Relaxed point defects in CsRbMg2P2 (P4/nmm)

Each is one defect in a periodic cell, named by the atoms that it adds and removes. Nearby atoms may have rearranged, and its site needn't be the most stable one. Unless it was free, the lattice is the bulk crystal's, which may come from another functional.

One Cs vacancy (Cs19Mg40P40Rb20, charge -1), relaxed in r2SCAN+rVV10:
119
Lattice="4.4906 13.4718 0 13.4718 -4.4906 0 4.4906 4.4906 -16.2795" pbc="T T T"
Rb 14.582 1.124 -15.17
Rb 5.618 5.619 -15.179
Rb 10.114 5.619 -15.176
Rb 14.588 5.623 -15.162
Rb 19.089 5.627 -15.174
Rb 10.107 10.108 -15.165
Rb 14.589 10.105 -15.158
Rb 19.085 10.097 -15.163
Rb 10.105 14.579 -15.175
Rb 14.592 14.589 -15.162
P 7.867 3.359 -13.711
P 12.347 3.369 -13.675
P 16.828 3.38 -13.71
P 7.869 7.871 -13.71
P 12.347 7.859 -13.672
P 16.841 7.86 -13.673
P 7.859 12.349 -13.675
P 12.347 12.35 -13.672
P 21.32 12.339 -13.71
P 16.838 12.351 -13.673
Mg 16.835 1.124 -12.351
Mg 5.612 3.365 -12.352
Mg 7.862 5.614 -12.35
Mg 5.612 7.864 -12.35
Mg 12.349 1.127 -12.306
Mg 10.093 3.367 -12.303
Mg 14.603 3.372 -12.302
Mg 12.346 5.611 -12.305
Mg 16.838 5.604 -12.303
Mg 10.092 7.861 -12.3
Mg 14.595 7.856 -12.304
Mg 19.088 7.858 -12.305
Mg 7.86 10.095 -12.3
Mg 12.345 10.103 -12.302
Mg 16.843 10.107 -12.305
Mg 19.095 12.348 -12.302
Mg 10.1 12.352 -12.304
Mg 14.592 12.353 -12.303
Mg 7.857 14.605 -12.301
Mg 12.349 14.607 -12.3
P 5.613 5.614 -11.048
P 10.098 1.129 -10.932
P 14.605 1.124 -10.949
P 10.091 5.614 -10.947
P 14.598 5.61 -10.932
P 5.612 10.094 -10.948
P 10.098 10.101 -10.931
P 14.594 10.104 -10.936
P 19.091 10.109 -10.933
P 10.103 14.607 -10.947
Cs 12.348 3.369 -9.29
Cs 16.844 7.845 -9.29
Cs 12.334 7.854 -9.289
Cs 7.858 12.349 -9.289
Cs 12.343 12.363 -9.289
Cs 16.853 12.354 -9.29
Cs 16.953 3.253 -9.204
Cs 3.482 3.482 -9.204
Cs 7.744 3.485 -9.203
Cs 7.743 7.745 -9.203
Cs 10.102 1.131 -6.952
Cs 14.599 5.606 -6.952
Cs 10.098 10.101 -6.952
Cs 19.093 10.107 -6.952
Cs 14.622 1.123 -6.934
Cs 5.614 1.15 -6.934
Cs 10.078 5.613 -6.934
Cs 5.615 10.077 -6.934
Cs 14.596 10.103 -6.943
P 12.346 -1.126 -5.29
P 3.34 3.34 -5.307
P 7.888 3.339 -5.305
P 12.349 3.368 -5.289
P 16.814 3.396 -5.306
P 7.888 7.885 -5.307
P 12.354 7.86 -5.289
P 16.838 7.862 -5.288
P 7.859 12.349 -5.29
P 12.354 12.345 -5.29
Mg 5.614 3.408 -4.021
Mg 3.41 5.613 -4.021
Mg 7.819 5.613 -4.02
Mg 5.615 7.817 -4.021
Mg 10.106 -1.121 -3.918
Mg 14.602 -1.125 -3.925
Mg 3.368 1.128 -3.927
Mg 7.862 1.129 -3.924
Mg 12.356 1.123 -3.918
Mg 10.099 3.366 -3.925
Mg 14.601 3.369 -3.927
Mg 12.344 5.612 -3.918
Mg 16.84 5.605 -3.924
Mg 10.098 7.86 -3.925
Mg 14.595 7.856 -3.918
Mg 7.861 10.097 -3.927
Mg 12.349 10.104 -3.919
Mg 16.843 10.102 -3.918
Mg 5.615 12.342 -3.918
Mg 10.105 12.355 -3.92
P 5.615 1.134 -2.569
P 14.609 1.123 -2.568
P 5.614 5.613 -2.578
P 10.093 5.614 -2.565
P 5.615 10.09 -2.568
P 1.119 1.116 -2.54
P 10.111 1.118 -2.538
P 14.589 5.616 -2.539
P 10.11 10.109 -2.541
P 14.595 10.103 -2.543
Rb 7.858 -1.114 -1.073
Rb 12.359 -1.121 -1.074
Rb 3.389 3.387 -1.121
Rb 7.839 3.389 -1.118
Rb 12.349 3.368 -1.081
Rb 3.388 7.837 -1.12
Rb 7.84 7.839 -1.118
Rb 16.843 7.848 -1.075
Rb 12.342 7.856 -1.072
Rb 7.86 12.349 -1.084

One Mg vacancy (Cs20Mg39P40Rb20, charge -2), relaxed in r2SCAN+rVV10:
119
Lattice="4.4906 13.4718 0 13.4718 -4.4906 0 4.4906 4.4906 -16.2795" pbc="T T T"
Rb 14.603 1.133 -15.164
Rb 14.584 5.604 -15.163
Rb 19.084 5.628 -15.166
Rb 10.114 10.11 -15.161
Rb 14.581 10.09 -15.163
Rb 19.096 10.121 -15.164
Rb 10.093 14.59 -15.162
Rb 14.593 14.582 -15.165
Rb 5.797 5.616 -15.009
Rb 9.92 5.611 -15.009
P 7.853 3.191 -13.797
P 7.862 8.037 -13.798
P 12.337 3.374 -13.719
P 16.848 3.364 -13.721
P 12.35 7.838 -13.712
P 16.85 7.865 -13.718
P 12.345 12.287 -13.704
P 16.826 12.347 -13.716
P 7.861 12.414 -13.706
P 21.326 12.371 -13.714
Mg 14.593 3.369 -12.359
Mg 7.864 10.132 -12.383
Mg 12.341 14.569 -12.382
Mg 12.303 1.15 -12.34
Mg 16.812 1.13 -12.304
Mg 5.708 3.463 -12.336
Mg 10 3.456 -12.339
Mg 12.374 5.608 -12.302
Mg 16.883 5.588 -12.342
Mg 5.715 7.773 -12.341
Mg 10.006 7.765 -12.336
Mg 14.6 7.846 -12.349
Mg 19.099 7.868 -12.334
Mg 12.321 10.06 -12.336
Mg 16.839 10.105 -12.343
Mg 14.578 12.341 -12.333
Mg 10.103 12.351 -12.32
Mg 19.077 12.364 -12.35
Mg 7.885 14.641 -12.337
P 10.079 1.116 -10.963
P 14.534 1.124 -10.979
P 14.653 5.615 -10.979
P 5.635 10.112 -10.965
P 10.095 10.098 -10.955
P 14.6 10.093 -10.968
P 19.077 10.116 -10.968
P 10.111 14.603 -10.954
P 5.431 5.618 -10.885
P 10.283 5.61 -10.882
Cs 7.856 3.549 -9.471
Cs 7.858 7.68 -9.47
Cs 3.356 3.368 -9.335
Cs 12.353 3.357 -9.335
Cs 16.833 3.379 -9.335
Cs 16.849 7.846 -9.334
Cs 12.358 7.86 -9.334
Cs 7.863 12.346 -9.338
Cs 12.343 12.353 -9.337
Cs 16.828 12.363 -9.334
Cs 14.597 1.129 -6.972
Cs 5.639 1.152 -6.995
Cs 10.078 1.155 -6.99
Cs 5.605 5.614 -6.982
Cs 10.116 5.614 -6.979
Cs 14.586 5.611 -6.971
Cs 5.639 10.072 -6.994
Cs 10.085 10.075 -6.994
Cs 14.592 10.104 -6.97
Cs 19.086 10.106 -6.973
P 12.346 -1.121 -5.301
P 3.368 3.369 -5.296
P 7.861 3.371 -5.287
P 12.347 3.371 -5.284
P 16.837 3.37 -5.296
P 7.861 7.852 -5.296
P 12.353 7.856 -5.286
P 16.839 7.857 -5.301
P 7.86 12.349 -5.308
P 12.352 12.351 -5.302
Mg 10.104 -1.119 -3.924
Mg 14.595 -1.123 -3.931
Mg 3.371 1.122 -3.932
Mg 7.858 1.122 -3.926
Mg 12.346 1.121 -3.928
Mg 5.613 3.369 -3.928
Mg 10.101 3.37 -3.916
Mg 14.595 3.369 -3.925
Mg 3.368 5.615 -3.931
Mg 7.859 5.613 -3.923
Mg 12.349 5.614 -3.917
Mg 16.843 5.615 -3.929
Mg 5.614 7.857 -3.934
Mg 10.104 7.856 -3.927
Mg 14.599 7.859 -3.92
Mg 7.86 10.103 -3.938
Mg 12.349 10.107 -3.93
Mg 16.84 10.105 -3.93
Mg 5.615 12.348 -3.938
Mg 10.104 12.35 -3.942
P 1.125 1.121 -2.566
P 5.61 1.12 -2.563
P 10.104 1.121 -2.552
P 14.594 1.123 -2.566
P 5.613 5.616 -2.561
P 14.6 5.614 -2.55
P 5.615 10.103 -2.569
P 10.105 10.105 -2.57
P 14.595 10.107 -2.556
P 10.102 5.615 -2.545
Rb 3.367 3.377 -1.065
Rb 12.349 3.363 -1.061
Rb 3.372 7.849 -1.057
Rb 7.855 7.874 -1.057
Rb 12.349 7.868 -1.063
Rb 7.859 12.337 -1.067
Rb 7.829 -1.102 -1.043
Rb 12.377 -1.146 -1.042
Rb 7.827 3.339 -1.041
Rb 16.874 7.885 -1.043

One Rb vacancy (Cs20Mg40P40Rb19, charge -1), relaxed in r2SCAN+rVV10:
119
Lattice="4.4906 13.4718 0 13.4718 -4.4906 0 4.4906 4.4906 -16.2795" pbc="T T T"
Rb 14.607 1.125 -15.193
Rb 10.091 5.613 -15.195
Rb 14.593 5.613 -15.204
Rb 19.085 5.602 -15.194
Rb 10.103 10.108 -15.207
Rb 14.594 10.106 -15.194
Rb 19.086 10.105 -15.205
Rb 10.101 14.611 -15.194
Rb 14.596 14.598 -15.207
P 7.888 3.338 -13.723
P 12.347 3.369 -13.721
P 16.808 3.404 -13.722
P 7.891 7.892 -13.723
P 12.351 7.863 -13.723
P 16.836 7.863 -13.722
P 12.351 12.349 -13.722
P 16.836 12.349 -13.72
P 21.296 12.321 -13.721
P 7.857 12.351 -13.72
Mg 12.355 1.124 -12.352
Mg 16.881 1.126 -12.448
Mg 5.612 3.413 -12.448
Mg 10.099 3.367 -12.353
Mg 14.596 3.374 -12.353
Mg 7.815 5.616 -12.45
Mg 12.341 5.616 -12.355
Mg 5.613 7.819 -12.448
Mg 10.1 7.864 -12.352
Mg 14.591 7.859 -12.353
Mg 19.083 7.853 -12.351
Mg 7.86 10.104 -12.352
Mg 12.346 10.108 -12.353
Mg 16.841 10.104 -12.351
Mg 10.104 12.359 -12.353
Mg 14.595 12.353 -12.353
Mg 7.855 14.6 -12.351
Mg 16.836 5.613 -12.349
Mg 19.087 12.349 -12.348
Mg 12.35 14.601 -12.35
P 10.11 1.118 -10.973
P 14.606 1.127 -11.002
P 5.613 5.616 -11.01
P 10.09 5.615 -11.002
P 14.584 5.622 -10.972
P 5.613 10.093 -11
P 10.11 10.114 -10.974
P 14.592 10.106 -10.982
P 19.077 10.097 -10.973
P 10.103 14.61 -11
Cs 3.387 3.389 -9.367
Cs 7.838 3.391 -9.37
Cs 16.858 3.351 -9.37
Cs 7.841 7.843 -9.37
Cs 12.345 3.369 -9.335
Cs 16.841 7.848 -9.325
Cs 12.337 7.855 -9.328
Cs 7.859 12.349 -9.333
Cs 12.345 12.362 -9.328
Cs 16.849 12.356 -9.324
Cs 5.632 1.131 -6.957
Cs 14.6 1.142 -6.958
Cs 5.617 10.079 -6.957
Cs 14.578 10.103 -6.955
Cs 19.094 10.109 -6.968
Cs 10.091 1.14 -6.947
Cs 5.624 5.622 -6.938
Cs 10.097 5.612 -6.93
Cs 14.591 5.596 -6.946
Cs 10.106 10.089 -6.946
P 12.338 -1.111 -5.33
P 3.382 3.381 -5.325
P 7.858 3.369 -5.273
P 12.349 3.367 -5.279
P 16.842 3.366 -5.279
P 16.83 7.844 -5.329
P 7.859 7.857 -5.276
P 12.351 7.856 -5.279
P 7.872 12.336 -5.331
P 12.35 12.349 -5.283
Mg 14.595 -1.12 -3.973
Mg 3.372 1.12 -3.972
Mg 16.839 10.103 -3.975
Mg 5.615 12.345 -3.975
Mg 10.117 -1.121 -3.915
Mg 7.858 1.118 -3.913
Mg 12.348 1.108 -3.916
Mg 5.6 3.369 -3.91
Mg 10.107 3.363 -3.91
Mg 14.597 3.365 -3.914
Mg 3.371 5.601 -3.91
Mg 7.856 5.612 -3.907
Mg 12.354 5.613 -3.912
Mg 16.84 5.624 -3.912
Mg 5.611 7.86 -3.911
Mg 10.105 7.861 -3.91
Mg 14.61 7.855 -3.916
Mg 7.861 10.118 -3.914
Mg 12.351 10.106 -3.916
Mg 10.093 12.346 -3.916
P 1.124 1.122 -2.683
P 5.599 1.12 -2.558
P 14.595 1.107 -2.558
P 5.616 10.119 -2.558
P 14.61 10.103 -2.561
P 10.111 1.114 -2.539
P 5.606 5.607 -2.538
P 10.106 5.612 -2.537
P 14.604 5.617 -2.54
P 10.099 10.111 -2.541
Rb 7.859 -1.124 -1.07
Rb 7.845 3.36 -1.065
Rb 12.357 3.354 -1.068
Rb 3.369 7.858 -1.07
Rb 7.852 7.871 -1.065
Rb 12.363 7.866 -1.067
Rb 12.488 -1.263 -0.996
Rb 3.229 3.231 -0.996
Rb 16.98 7.995 -0.999
Rb 7.722 12.487 -0.999
